Relaxed structures: Cmcm MgTi2O5(110) on Ia-3 In2O3(100)

2 cells of MgTi2O5(110) on 1 of In2O3(100), with [1-10] along [001]; the film is strained by +1.8% and −2.4% in the plane and +0.8% along its normal. The learned potential PET-MAD placed the film on the substrate, for up to three pairs of terminations. DFT then relaxed up to 6 Å on each side of the interface, with the rest of the substrate held and the rest of the film rigid, and the same atoms of each slab alone.

The interface (64 In, 24 Mg, 216 O and 48 Ti atoms), relaxed in r2SCAN+rVV10:
352
Lattice="10.1503 0 0 0 10.1503 0 0 0 56" pbc="T T F"
O 9.063 6.175 6.948
In 9.81 7.582 8.156
In 8.007 5.124 8.365
In 4.911 7.549 8.474
O 1.586 8.314 8.6
In 2.464 0.05 8.689
O 6.762 7.004 8.709
O 3.758 1.6 9.053
O 6.848 0.972 9.247
O 9.254 3.575 9.163
O 8.887 9.05 9.245
O 3.711 6.112 9.254
O 6.502 4.15 9.437
O 4.015 9.008 9.555
O 1.096 1.173 9.698
O 9.12 6.37 9.827
In 7.719 2.528 10.274
In 5.231 0.528 10.389
In 2.558 7.486 10.502
In 2.567 2.405 10.619
In 5.186 5.231 10.587
In 7.685 7.775 10.551
In 10.044 4.728 10.699
In 10.078 9.917 10.673
O 3.969 3.799 11.491
O 1.167 6.225 11.51
O 6.163 8.992 11.469
O 9.011 1.278 11.562
O 6.661 6.248 11.807
O 1.588 8.976 11.754
O 3.58 1.018 11.869
O 6.303 1.668 11.93
O 1.238 3.496 11.862
O 8.538 3.937 11.933
O 3.912 6.586 11.955
O 8.939 8.676 12.087
In 7.537 0.091 12.732
In 2.576 5.068 12.741
In 5.429 7.638 13.039
In 4.767 2.494 13.09
In 9.784 2.545 13.088
In 0.34 7.61 13.07
In 7.593 5.089 13.406
In 2.547 10.12 13.395
O 1.201 1.568 14.168
O 6.276 3.507 14.168
O 8.949 6.643 14.168
O 3.874 8.582 14.168
O 8.582 1.111 14.258
O 3.507 3.964 14.258
O 1.568 6.186 14.258
O 6.643 9.04 14.258
O 3.964 1.201 14.626
O 9.04 3.874 14.626
O 6.186 6.276 14.626
O 1.111 8.949 14.626
In 0 0.34 15.595
In 2.538 2.538 15.595
In 7.613 2.538 15.595
In 5.075 4.735 15.595
In 0 5.415 15.595
In 2.538 7.613 15.595
In 7.613 7.613 15.595
In 5.075 9.81 15.595
O 6.186 1.201 16.565
O 1.111 3.874 16.565
O 3.964 6.276 16.565
O 9.04 8.949 16.565
O 1.568 1.111 16.932
O 6.643 3.964 16.932
O 8.582 6.186 16.932
O 3.507 9.04 16.932
O 8.949 1.568 17.022
O 3.874 3.507 17.022
O 1.201 6.643 17.022
O 6.276 8.582 17.022
In 7.613 0 17.792
In 2.538 5.075 17.792
In 0.34 2.538 18.133
In 5.415 2.538 18.133
In 4.735 7.613 18.133
In 9.81 7.613 18.133
In 2.538 0 18.473
In 7.613 5.075 18.473
O 3.874 1.568 19.243
O 8.949 3.507 19.243
O 6.276 6.643 19.243
O 1.201 8.582 19.243
O 6.643 1.111 19.334
O 1.568 3.964 19.334
O 3.507 6.186 19.334
O 8.582 9.04 19.334
O 1.111 1.201 19.701
O 6.186 3.874 19.701
O 9.04 6.276 19.701
O 3.964 8.949 19.701
In 5.075 0.34 20.67
In 2.538 2.538 20.67
In 7.613 2.538 20.67
In 0 4.735 20.67
In 5.075 5.415 20.67
In 2.538 7.613 20.67
In 7.613 7.613 20.67
In 0 9.81 20.67
O 9.04 1.201 21.64
O 3.964 3.874 21.64
O 1.111 6.276 21.64
O 6.186 8.949 21.64
O 3.507 1.111 22.007
O 8.582 3.964 22.007
O 6.643 6.186 22.007
O 1.568 9.04 22.007
O 6.276 1.568 22.097
O 1.201 3.507 22.097
O 3.874 6.643 22.097
O 8.949 8.582 22.097
In 7.601 0.013 22.862
In 2.532 5.084 22.899
In 4.732 2.536 23.189
In 9.828 2.54 23.205
In 0.348 7.618 23.212
In 5.381 7.631 23.19
In 2.513 0.015 23.525
In 7.616 5.083 23.54
O 1.211 1.565 24.248
O 6.292 3.536 24.204
O 3.801 8.57 24.269
O 8.604 1.097 24.419
O 3.55 3.965 24.413
O 1.553 6.244 24.415
O 6.581 9.078 24.394
O 8.919 6.668 24.477
O 3.975 1.182 24.749
O 6.191 6.297 24.748
O 1.043 8.98 24.744
O 9.082 3.906 24.794
In 7.587 2.558 25.637
In 2.593 2.481 25.708
In 5.072 4.776 25.729
In 7.527 7.698 25.686
In 10.122 0.292 25.776
In 10.142 5.508 25.811
In 2.458 7.742 25.826
In 4.919 9.697 25.787
O 6.183 1.1 26.502
O 1.345 4.059 26.461
O 3.942 6.29 26.685
O 8.99 8.848 26.819
O 6.592 3.922 26.917
O 1.397 1.273 26.971
O 8.741 1.517 27.245
O 0.976 6.89 27.181
O 6.235 8.358 27.187
O 3.541 8.954 27.154
O 3.793 3.469 27.317
In 0.181 2.792 27.675
In 2.494 5.283 27.754
In 7.436 10.008 27.767
In 5.523 2.49 27.936
O 9.231 4.617 27.865
Mg 4.65 7.568 28.206
Mg 9.955 8.09 28.496
O 5.891 0.519 29.132
O 1.218 5.201 29.37
O 6 6.084 29.351
O 0.781 9.706 29.377
Ti 9.495 4.971 29.615
O 3.483 6.276 29.552
O 8.416 9.534 29.623
O 8.857 6.71 29.729
O 0.16 2.62 29.752
O 5.337 3.063 29.907
Ti 9.667 0.905 30.119
Ti 4.693 4.814 30.175
O 3.71 9.188 30.235
Ti 4.402 0.692 30.254
O 2.776 1.394 30.499
O 8.022 4.486 30.608
Ti 7.204 6.28 30.689
Ti 1.957 9.569 30.806
O 8.066 1.458 30.869
Ti 2.085 5.937 30.935
O 3.153 4.301 31.025
Ti 7.133 9.886 31.012
Mg 1.681 2.951 31.117
Mg 6.915 2.999 31.211
O 1.503 7.775 31.171
O 6.644 8.08 31.167
O 0.474 0.661 31.624
O 0.571 4.83 31.593
O 5.71 5.066 31.635
O 5.564 0.766 31.679
O 2.401 9.796 32.841
O 7.553 9.841 32.841
O 2.434 6.061 32.879
O 7.518 6.147 32.859
O 1.513 2.805 33.157
O 6.579 2.892 33.181
Mg 1.376 7.913 33.252
Mg 6.45 7.946 33.25
Ti 0.834 1.007 33.528
Ti 0.775 4.744 33.47
Ti 5.895 4.812 33.547
Ti 5.86 1.046 33.584
O 0.059 6.541 33.819
O 5.124 6.578 33.876
O 0.073 9.293 33.899
O 5.137 9.35 33.856
O 4.289 4.287 34.147
O 9.331 4.271 34.118
O 9.363 1.446 34.152
O 4.263 1.478 34.174
Ti 8.57 6.117 34.415
Ti 3.484 9.745 34.434
Ti 3.488 6.085 34.469
Ti 8.621 9.757 34.477
Mg 2.982 2.874 34.675
Mg 8.057 2.874 34.675
O 2.752 7.949 34.75
O 7.828 7.949 34.75
O 1.911 0.967 35.072
O 6.986 0.967 35.072
O 1.909 4.783 35.071
O 6.984 4.783 35.071
O 3.707 6.042 36.392
O 8.782 6.042 36.392
O 3.705 9.858 36.393
O 8.78 9.858 36.393
O 2.864 2.874 36.715
O 7.939 2.874 36.715
Mg 2.636 7.948 36.788
Mg 7.711 7.948 36.788
Ti 2.108 1.024 36.992
Ti 7.183 1.024 36.992
Ti 2.106 4.721 36.989
Ti 7.181 4.721 36.989
O 1.331 6.54 37.296
O 6.407 6.54 37.296
O 1.327 9.357 37.288
O 6.402 9.357 37.288
O 0.522 1.464 37.688
O 5.597 1.464 37.688
O 0.518 4.283 37.679
O 5.593 4.283 37.679
Ti 4.817 6.101 37.982
Ti 9.892 6.101 37.982
Ti 4.816 9.797 37.981
Ti 9.891 9.797 37.981
Mg 4.29 2.874 38.184
Mg 9.365 2.874 38.184
O 4.06 7.949 38.259
O 9.135 7.949 38.259
O 3.218 0.967 38.581
O 8.293 0.967 38.581
O 3.217 4.783 38.581
O 8.292 4.783 38.581
O 5.014 6.042 39.902
O 10.09 6.042 39.902
O 5.012 9.858 39.902
O 10.088 9.858 39.902
O 4.171 2.874 40.224
O 9.246 2.874 40.224
Mg 3.943 7.948 40.298
Mg 9.019 7.948 40.298
Ti 3.415 1.024 40.502
Ti 8.491 1.024 40.502
Ti 3.413 4.721 40.498
Ti 8.488 4.721 40.498
O 2.639 6.54 40.805
O 7.714 6.54 40.805
O 2.635 9.357 40.798
O 7.71 9.357 40.798
O 1.829 1.464 41.197
O 6.904 1.464 41.197
O 1.825 4.283 41.189
O 6.9 4.283 41.189
Ti 1.049 6.101 41.492
Ti 6.124 6.101 41.492
Ti 1.048 9.797 41.491
Ti 6.124 9.797 41.491
Mg 0.522 2.874 41.694
Mg 5.597 2.874 41.694
O 0.292 7.949 41.769
O 5.367 7.949 41.769
O 4.526 0.967 42.091
O 9.601 0.967 42.091
O 4.524 4.783 42.09
O 9.599 4.783 42.09
O 1.247 6.042 43.412
O 6.322 6.042 43.412
O 1.245 9.858 43.412
O 6.32 9.858 43.412
O 0.403 2.874 43.734
O 5.479 2.874 43.734
Mg 0.176 7.948 43.808
Mg 5.251 7.948 43.808
Ti 4.723 1.024 44.011
Ti 9.798 1.024 44.011
Ti 4.721 4.721 44.008
Ti 9.796 4.721 44.008
O 3.94 6.541 44.28
O 9.015 6.541 44.28
O 3.938 9.352 44.275
O 9.013 9.352 44.275
O 3.118 1.472 44.671
O 8.194 1.472 44.671
O 3.117 4.272 44.666
O 8.192 4.272 44.666
Ti 2.334 6.089 44.938
Ti 7.41 6.089 44.938
Ti 2.334 9.807 44.937
Ti 7.41 9.807 44.937
Mg 1.792 2.873 45.23
Mg 6.867 2.873 45.23
O 1.587 7.949 45.258
O 6.662 7.949 45.258
O 0.759 0.947 45.612
O 5.834 0.947 45.612
O 0.76 4.801 45.612
O 5.835 4.801 45.612
O 2.612 6.11 46.859
O 7.687 6.11 46.859
O 2.608 9.785 46.86
O 7.683 9.785 46.86
O 1.714 2.872 47.255
O 6.789 2.872 47.255
Mg 1.438 7.947 47.304
Mg 6.513 7.947 47.304
Ti 1 1.006 47.632
Ti 6.075 1.006 47.632
Ti 0.999 4.737 47.632
Ti 6.074 4.737 47.632
O 0.199 6.524 47.862
O 5.274 6.524 47.862
O 0.197 9.369 47.856
O 5.272 9.369 47.856
O 4.517 1.467 48.374
O 9.592 1.467 48.374
O 4.517 4.272 48.369
O 9.592 4.272 48.369
Ti 3.555 6.122 48.391
Ti 8.63 6.122 48.391
Ti 3.555 9.775 48.39
Ti 8.63 9.775 48.39
Mg 3.146 2.872 48.648
Mg 8.221 2.872 48.648
O 3.04 7.947 48.805
O 8.115 7.947 48.805
O 2.219 0.897 49.051
O 7.294 0.897 49.051
O 2.223 4.847 49.051
O 7.298 4.847 49.051

The strained slab of Cmcm MgTi2O5(110) alone (24 Mg, 120 O and 48 Ti atoms), relaxed in r2SCAN+rVV10:
192
Lattice="10.1503 0 0 0 10.1503 0 0 0 33.6" pbc="T T F"
O 0.938 5.961 6.986
O 6.012 5.962 6.985
O 0.936 9.928 6.986
O 6.012 9.928 6.986
O 0.123 2.869 7.237
O 5.198 2.869 7.237
Mg 0.012 7.944 7.384
Mg 5.087 7.945 7.383
Ti 4.674 1.049 7.649
Ti 9.749 1.049 7.649
Ti 4.674 4.69 7.649
Ti 9.749 4.69 7.649
O 3.715 6.539 7.647
O 8.789 6.539 7.647
O 3.713 9.349 7.648
O 8.79 9.349 7.65
O 2.956 1.445 8.193
O 8.031 1.445 8.193
O 2.957 4.294 8.195
O 8.032 4.294 8.196
Ti 2.16 6.079 8.397
Ti 7.235 6.08 8.396
Ti 2.16 9.81 8.396
Ti 7.235 9.81 8.397
Mg 1.714 2.87 8.746
Mg 6.788 2.87 8.746
O 1.442 7.945 8.777
O 6.516 7.944 8.777
O 0.541 1.039 9.179
O 5.617 1.039 9.179
O 0.542 4.701 9.179
O 5.617 4.701 9.179
O 2.396 6.032 10.42
O 7.471 6.031 10.42
O 2.396 9.86 10.42
O 7.471 9.859 10.42
O 1.561 2.87 10.789
O 6.636 2.87 10.789
Mg 1.359 7.946 10.8
Mg 6.434 7.945 10.8
Ti 0.817 1.014 11.11
Ti 5.892 1.014 11.11
Ti 0.815 4.728 11.109
Ti 5.89 4.728 11.109
O 0.029 6.548 11.347
O 5.104 6.548 11.347
O 0.029 9.342 11.348
O 5.104 9.342 11.348
O 4.289 1.464 11.754
O 9.364 1.463 11.754
O 4.288 4.277 11.753
O 9.363 4.277 11.753
Ti 3.493 6.11 12.002
Ti 8.568 6.11 12.002
Ti 3.493 9.782 12.001
Ti 8.569 9.782 12.002
Mg 2.985 2.87 12.24
Mg 8.06 2.87 12.24
O 2.755 7.946 12.315
O 7.831 7.946 12.315
O 1.914 0.963 12.637
O 6.989 0.963 12.637
O 1.912 4.78 12.637
O 6.987 4.78 12.637
O 3.71 6.038 13.958
O 8.785 6.038 13.958
O 3.708 9.854 13.958
O 8.783 9.854 13.958
O 2.867 2.87 14.28
O 7.942 2.87 14.28
Mg 2.639 7.944 14.354
Mg 7.714 7.944 14.354
Ti 2.111 1.02 14.557
Ti 7.186 1.02 14.557
Ti 2.109 4.718 14.554
Ti 7.184 4.718 14.554
O 1.334 6.536 14.861
O 6.409 6.536 14.861
O 1.33 9.353 14.853
O 6.405 9.353 14.853
O 0.521 4.28 15.244
O 5.596 4.28 15.244
O 0.525 1.46 15.253
O 5.6 1.46 15.253
Ti 4.82 6.098 15.548
Ti 9.895 6.098 15.548
Ti 4.819 9.793 15.546
Ti 9.894 9.793 15.546
Mg 4.293 2.87 15.75
Mg 9.368 2.87 15.75
O 4.063 7.946 15.825
O 9.138 7.946 15.825
O 3.221 0.963 16.147
O 8.296 0.963 16.147
O 3.22 4.78 16.146
O 8.295 4.78 16.146
O 5.017 6.038 17.467
O 10.093 6.038 17.467
O 5.015 9.854 17.468
O 10.091 9.854 17.468
O 4.174 2.87 17.79
O 9.249 2.87 17.79
Mg 3.946 7.944 17.863
Mg 9.021 7.944 17.863
Ti 3.418 1.02 18.067
Ti 8.493 1.02 18.067
Ti 3.416 4.718 18.064
Ti 8.491 4.718 18.064
O 2.642 6.536 18.371
O 7.717 6.536 18.371
O 2.637 9.353 18.363
O 7.713 9.353 18.363
O 1.832 1.46 18.763
O 6.907 1.46 18.763
O 1.828 4.28 18.754
O 6.903 4.28 18.754
Ti 1.052 6.098 19.057
Ti 6.127 6.098 19.057
Ti 1.051 9.793 19.056
Ti 6.126 9.793 19.056
Mg 0.525 2.87 19.259
Mg 5.6 2.87 19.259
O 0.295 7.946 19.334
O 5.37 7.946 19.334
O 4.528 0.963 19.656
O 9.604 0.963 19.656
O 4.527 4.78 19.656
O 9.602 4.78 19.656
O 1.25 6.038 20.977
O 6.325 6.038 20.977
O 1.248 9.854 20.977
O 6.323 9.854 20.977
O 0.406 2.87 21.299
O 5.482 2.87 21.299
Mg 0.178 7.944 21.373
Mg 5.254 7.944 21.373
Ti 4.726 1.02 21.577
Ti 9.801 1.02 21.577
Ti 4.723 4.718 21.573
Ti 9.799 4.718 21.573
O 3.943 6.538 21.845
O 9.018 6.538 21.845
O 3.941 9.349 21.84
O 9.016 9.349 21.84
O 3.121 1.468 22.237
O 8.196 1.468 22.237
O 3.12 4.268 22.231
O 8.195 4.268 22.231
Ti 2.337 6.085 22.503
Ti 7.412 6.085 22.503
Ti 2.337 9.804 22.503
Ti 7.412 9.804 22.503
Mg 1.794 2.87 22.795
Mg 6.87 2.87 22.795
O 1.59 7.945 22.823
O 6.665 7.945 22.823
O 0.761 0.943 23.177
O 5.837 0.943 23.177
O 0.763 4.797 23.178
O 5.838 4.797 23.178
O 2.614 6.107 24.424
O 7.69 6.107 24.424
O 2.611 9.781 24.425
O 7.686 9.781 24.425
O 1.717 2.869 24.82
O 6.792 2.869 24.82
Mg 1.441 7.943 24.87
Mg 6.516 7.943 24.87
Ti 1.003 1.002 25.197
Ti 6.078 1.002 25.197
Ti 1.002 4.734 25.197
Ti 6.077 4.734 25.197
O 0.202 6.52 25.427
O 5.277 6.52 25.427
O 0.199 9.365 25.421
O 5.275 9.365 25.421
O 4.52 1.463 25.939
O 9.595 1.463 25.939
O 4.52 4.268 25.935
O 9.595 4.268 25.935
Ti 3.558 6.119 25.956
Ti 8.633 6.119 25.956
Ti 3.558 9.771 25.955
Ti 8.633 9.771 25.955
Mg 3.149 2.869 26.213
Mg 8.224 2.869 26.213
O 3.043 7.943 26.371
O 8.118 7.943 26.371
O 2.222 0.894 26.617
O 7.297 0.894 26.617
O 2.225 4.843 26.616
O 7.301 4.843 26.616

The interface (64 In, 24 Mg, 216 O and 48 Ti atoms), relaxed in r2SCAN+rVV10:
352
Lattice="10.1503 0 0 0 10.1503 0 0 0 56" pbc="T T F"
O 6.409 3.886 6.571
O 8.836 6.259 6.57
In 5.575 2.577 7.779
In 7.619 5.078 7.802
In 9.663 7.572 7.779
In 2.544 0 8.331
O 3.721 1.761 8.473
O 1.368 8.387 8.47
O 6.556 1.081 8.837
O 8.963 3.626 8.813
O 6.267 6.527 8.81
O 8.681 9.07 8.834
O 1.162 1.143 9.318
O 3.92 9.009 9.323
O 6.185 3.774 9.421
O 9.039 6.376 9.418
In 7.704 2.471 10.082
In 7.526 7.684 10.08
In 5.189 0.315 10.184
In 2.545 2.448 10.234
In 2.536 7.704 10.235
In 10.041 9.839 10.184
In 9.93 4.764 10.266
In 5.3 5.39 10.262
O 3.901 3.886 11.098
O 1.177 6.267 11.1
O 9.044 1.218 11.184
O 6.186 8.935 11.184
O 1.169 3.529 11.437
O 3.909 6.622 11.438
O 3.561 1.08 11.49
O 1.516 9.072 11.49
O 6.309 1.545 11.641
O 8.54 3.906 11.617
O 6.691 6.246 11.615
O 8.921 8.608 11.641
In 2.538 5.075 12.346
In 7.613 0.001 12.4
In 4.769 2.532 12.704
In 9.796 2.534 12.721
In 0.306 7.62 12.704
In 5.43 7.617 12.72
In 2.538 0 13.064
In 7.613 5.076 13.093
O 1.201 1.568 13.822
O 6.276 3.507 13.822
O 8.949 6.643 13.822
O 3.874 8.582 13.822
O 8.582 1.111 13.912
O 3.507 3.964 13.912
O 1.568 6.186 13.912
O 6.643 9.04 13.912
O 3.964 1.201 14.279
O 9.04 3.874 14.279
O 6.186 6.276 14.279
O 1.111 8.949 14.279
In 0 0.34 15.249
In 2.538 2.538 15.249
In 7.613 2.538 15.249
In 5.075 4.735 15.249
In 0 5.415 15.249
In 2.538 7.613 15.249
In 7.613 7.613 15.249
In 5.075 9.81 15.249
O 6.186 1.201 16.218
O 1.111 3.874 16.218
O 3.964 6.276 16.218
O 9.04 8.949 16.218
O 1.568 1.111 16.585
O 6.643 3.964 16.585
O 8.582 6.186 16.585
O 3.507 9.04 16.585
O 8.949 1.568 16.675
O 3.874 3.507 16.675
O 1.201 6.643 16.675
O 6.276 8.582 16.675
In 7.613 0 17.446
In 2.538 5.075 17.446
In 0.34 2.538 17.786
In 5.415 2.538 17.786
In 4.735 7.613 17.786
In 9.81 7.613 17.786
In 2.538 0 18.126
In 7.613 5.075 18.126
O 3.874 1.568 18.897
O 8.949 3.507 18.897
O 6.276 6.643 18.897
O 1.201 8.582 18.897
O 6.643 1.111 18.987
O 1.568 3.964 18.987
O 3.507 6.186 18.987
O 8.582 9.04 18.987
O 1.111 1.201 19.354
O 6.186 3.874 19.354
O 9.04 6.276 19.354
O 3.964 8.949 19.354
In 5.075 0.34 20.324
In 2.538 2.538 20.324
In 7.613 2.538 20.324
In 0 4.735 20.324
In 5.075 5.415 20.324
In 2.538 7.613 20.324
In 7.613 7.613 20.324
In 0 9.81 20.324
O 9.04 1.201 21.293
O 3.964 3.874 21.293
O 1.111 6.276 21.293
O 6.186 8.949 21.293
O 3.507 1.111 21.66
O 8.582 3.964 21.66
O 6.643 6.186 21.66
O 1.568 9.04 21.66
O 6.276 1.568 21.751
O 1.201 3.507 21.751
O 3.874 6.643 21.751
O 8.949 8.582 21.751
In 2.537 5.077 22.473
In 7.618 10.144 22.509
In 4.729 2.541 22.861
In 9.838 2.524 22.893
In 0.349 7.636 22.853
In 5.38 7.627 22.859
In 2.53 0.022 23.193
In 7.591 5.034 23.237
O 1.624 6.26 23.947
O 3.844 8.612 23.932
O 8.633 1.064 24.049
O 1.241 1.575 23.978
O 3.482 3.947 23.966
O 8.934 6.627 24.075
O 6.591 9.047 24.055
O 6.256 3.458 24.194
O 4.017 1.226 24.402
O 6.217 6.251 24.446
O 1.08 8.983 24.375
O 8.95 3.852 24.49
In 0.151 5.384 25.208
In 4.892 4.828 25.296
In 7.557 2.27 25.408
In 7.599 7.716 25.361
In 5.037 9.846 25.398
In 0.068 0.327 25.463
In 2.657 2.467 25.512
In 2.438 7.749 25.465
O 1.123 3.846 26.163
O 3.972 6.435 26.31
O 8.981 8.988 26.277
O 6.373 0.876 26.476
O 1.062 6.595 26.625
O 3.54 9.173 26.65
O 3.939 3.683 26.71
O 1.524 1.119 26.757
O 8.862 1.647 26.971
O 6.465 8.154 27.116
In 2.521 5.232 27.405
In 0.416 2.59 27.721
In 7.755 9.879 27.673
In 4.505 7.861 27.899
O 1.875 3.777 28.692
O 2.843 6.917 28.771
O 0.089 2.242 29.749
O 5.216 8.73 29.73
O 0.318 8.797 29.69
O 5.289 2.569 29.818
O 7.693 9.413 29.78
O 6.051 5.746 29.994
Mg 1.214 0.566 30.234
Mg 6.194 0.612 30.223
Ti 1.786 7.412 30.216
O 0.998 5.716 30.299
Ti 6.63 7.469 30.371
Ti 6.608 3.79 30.451
Ti 1.717 3.897 30.486
O 2.611 9.365 30.462
O 7.49 1.989 30.72
O 8.393 4.237 30.744
O 2.474 1.992 30.783
O 8.321 7.195 30.936
O 3.363 4.288 31.085
Ti 9.335 8.875 31.077
Ti 4.09 2.447 31.321
Ti 9.139 2.465 31.264
O 3.244 7.153 31.356
Ti 4.032 8.883 31.369
Mg 9.558 5.699 31.509
O 9.848 0.522 31.592
O 4.847 0.594 31.635
Mg 4.568 5.729 31.617
O 0.489 3.731 31.949
O 0.538 7.708 31.918
O 5.76 3.904 32.005
O 5.761 7.608 31.965
O 8.903 2.492 33.232
O 8.881 8.858 33.232
O 3.898 2.539 33.26
O 3.863 8.924 33.287
O 9.75 5.707 33.543
Mg 9.943 0.607 33.615
O 4.734 5.711 33.622
Mg 4.92 0.621 33.675
Ti 0.336 7.581 33.808
Ti 0.357 3.843 33.868
Ti 5.465 7.583 33.941
Ti 5.453 3.86 33.951
O 1.137 2.012 34.172
O 6.226 2.033 34.196
O 1.119 9.396 34.186
O 6.231 9.37 34.184
O 1.972 4.294 34.494
O 1.966 7.123 34.484
O 7.057 4.3 34.572
O 7.039 7.095 34.579
Ti 2.742 2.447 34.828
Ti 7.841 2.456 34.84
Ti 2.709 8.919 34.835
Ti 7.871 8.929 34.814
O 3.5 0.634 35.127
O 8.575 0.634 35.127
Mg 3.27 5.709 35.052
Mg 8.345 5.709 35.052
O 4.341 3.802 35.449
O 9.417 3.802 35.449
O 4.343 7.619 35.448
O 9.418 7.619 35.448
O 2.547 2.543 36.77
O 7.622 2.543 36.77
O 2.545 8.877 36.77
O 7.62 8.877 36.77
O 3.388 5.709 37.092
O 8.464 5.709 37.092
Mg 3.616 0.633 37.166
Mg 8.691 0.633 37.166
Ti 4.144 3.859 37.369
Ti 9.22 3.859 37.369
Ti 4.146 7.557 37.366
Ti 9.222 7.557 37.366
O 4.925 2.042 37.665
O 10 2.042 37.665
O 4.921 9.375 37.673
O 9.996 9.375 37.673
O 0.655 4.299 38.065
O 5.731 4.299 38.065
O 0.659 7.119 38.056
O 5.735 7.119 38.056
Ti 1.436 2.482 38.358
Ti 6.511 2.482 38.358
Ti 1.435 8.937 38.36
Ti 6.51 8.937 38.36
O 2.193 0.634 38.636
O 7.268 0.634 38.636
Mg 1.963 5.709 38.562
Mg 7.038 5.709 38.562
O 3.034 3.802 38.959
O 8.109 3.802 38.959
O 3.036 7.619 38.958
O 8.111 7.619 38.958
O 1.24 2.543 40.28
O 6.315 2.543 40.28
O 1.238 8.877 40.279
O 6.313 8.877 40.279
O 2.081 5.709 40.602
O 7.156 5.709 40.602
Mg 2.309 0.633 40.675
Mg 7.384 0.633 40.675
Ti 2.837 3.859 40.879
Ti 7.912 3.859 40.879
Ti 2.839 7.557 40.876
Ti 7.914 7.557 40.876
O 3.618 2.042 41.175
O 8.693 2.042 41.175
O 3.614 9.375 41.182
O 8.689 9.375 41.182
O 4.423 4.299 41.575
O 9.498 4.299 41.575
O 4.427 7.119 41.566
O 9.502 7.119 41.566
Ti 0.129 2.482 41.868
Ti 5.204 2.482 41.868
Ti 0.128 8.937 41.869
Ti 5.203 8.937 41.869
O 0.885 0.634 42.146
O 5.96 0.634 42.146
Mg 0.655 5.709 42.071
Mg 5.731 5.709 42.071
O 1.727 3.802 42.468
O 6.802 3.802 42.468
O 1.728 7.619 42.468
O 6.803 7.619 42.468
O 5.008 2.543 43.789
O 10.083 2.543 43.789
O 5.006 8.877 43.789
O 10.081 8.877 43.789
O 0.774 5.709 44.111
O 5.849 5.709 44.111
Mg 1.002 0.633 44.185
Mg 6.077 0.633 44.185
Ti 1.53 3.859 44.388
Ti 6.605 3.859 44.388
Ti 1.532 7.557 44.385
Ti 6.607 7.557 44.385
O 2.315 2.037 44.652
O 7.39 2.037 44.652
O 2.313 9.377 44.657
O 7.388 9.377 44.657
O 3.134 4.307 45.049
O 8.209 4.307 45.049
O 3.135 7.107 45.043
O 8.211 7.107 45.043
Ti 3.918 2.493 45.314
Ti 8.993 2.493 45.314
Ti 3.918 8.924 45.315
Ti 8.993 8.924 45.315
O 4.665 0.634 45.635
O 9.741 0.634 45.635
Mg 4.461 5.709 45.607
Mg 9.536 5.709 45.607
O 0.418 3.782 45.989
O 5.494 3.782 45.989
O 0.417 7.636 45.99
O 5.492 7.636 45.99
O 3.644 2.47 47.237
O 8.719 2.47 47.237
O 3.641 8.946 47.236
O 8.716 8.946 47.236
O 4.539 5.708 47.632
O 9.614 5.708 47.632
Mg 4.814 0.632 47.681
Mg 9.889 0.632 47.681
Ti 0.177 3.841 48.009
Ti 5.252 3.841 48.009
Ti 0.178 7.573 48.009
Ti 5.253 7.573 48.009
O 0.981 2.054 48.233
O 6.056 2.054 48.233
O 0.978 9.359 48.239
O 6.053 9.359 48.239
O 1.735 7.108 48.747
O 6.81 7.108 48.747
Ti 2.697 2.46 48.767
Ti 7.772 2.46 48.767
O 1.736 4.302 48.751
O 6.811 4.302 48.751
Ti 2.697 8.958 48.768
Ti 7.772 8.958 48.768
Mg 3.107 5.708 49.025
Mg 8.182 5.708 49.025
O 3.212 0.632 49.183
O 8.287 0.632 49.183
O 4.033 3.733 49.429
O 9.109 3.733 49.429
O 4.03 7.682 49.428
O 9.105 7.682 49.428
